Relaxed point defects in Nb4N5 (I4/m)

Each is one defect in a periodic cell, named by the atoms that it adds and removes. Nearby atoms may have rearranged, and its site needn't be the most stable one. Unless it was free, the lattice is the bulk crystal's, which may come from another functional.

One interstitial Cl atom (ClN40Nb32), relaxed in r2SCAN with the lattice free:
73
Lattice="-6.921 6.921 0 6.921 6.921 0 0 -6.921 -8.5518" pbc="T T T"
Nb 0.718 -4.961 -8.512
N -1.333 -4.11 -8.547
N 1.318 -2.815 -8.527
Nb -0.721 -1.965 -8.543
N -2.819 -1.331 -8.527
N 4.098 -1.329 -8.547
Nb -4.965 -0.731 -8.512
Nb 1.953 -0.718 -8.543
N -0.008 -0.004 -8.491
Nb -1.969 0.709 -8.543
Nb 4.949 0.722 -8.512
N -4.114 1.32 -8.547
N 2.803 1.322 -8.527
Nb 0.705 1.956 -8.543
N -1.335 2.806 -8.527
N 1.316 4.101 -8.547
Nb -0.734 4.952 -8.512
N -0.008 6.916 -8.541
Nb 1.51 -2.756 -6.396
N -0.679 -2.232 -6.414
Nb -2.76 -1.522 -6.396
N 2.22 -0.675 -6.414
N 4.79 0.621 -6.399
N -2.236 0.666 -6.414
Nb -4.22 1.496 -6.409
Nb 2.743 1.514 -6.396
N -6.303 2.119 -6.399
N 0.662 2.223 -6.414
Nb -1.526 2.747 -6.396
Nb 5.413 2.705 -6.409
N -3.469 3.456 -6.391
N 3.452 3.456 -6.391
Nb 1.492 4.207 -6.409
N -0.634 4.793 -6.399
Nb -2.717 5.416 -6.409
N 2.115 6.291 -6.399
N -0.008 -0.004 -5.217
Nb -0.727 -1.891 -4.302
Nb 1.879 -0.724 -4.302
Nb -1.895 0.715 -4.302
N -4.099 1.317 -4.27
N 2.791 1.287 -4.254
Nb 0.711 1.883 -4.302
N -1.299 2.794 -4.254
N 5.591 2.826 -4.27
N -5.638 4.118 -4.254
N 1.314 4.086 -4.27
Nb -0.706 4.942 -4.26
N -2.839 5.595 -4.27
N 4.114 5.625 -4.254
Nb 1.967 6.219 -4.26
N -0.008 6.917 -4.273
Nb -1.983 7.614 -4.26
Nb 0.689 8.891 -4.26
Cl -0.008 -0.004 -2.868
N -2.284 0.688 -2.102
Nb 2.774 1.534 -2.111
N 0.684 2.271 -2.102
Nb -1.547 2.778 -2.111
N -3.469 3.456 -2.131
N 3.452 3.456 -2.131
Nb -5.391 4.134 -2.111
Nb 1.474 4.222 -2.127
N 6.22 4.641 -2.102
N -0.624 4.813 -2.12
Nb -2.703 5.434 -2.127
Nb 4.13 5.378 -2.111
N -4.654 6.224 -2.102
N 2.095 6.301 -2.12
N -2.112 7.532 -2.12
Nb 2.687 8.399 -2.127
N 0.607 9.02 -2.12
Nb -1.491 9.611 -2.127
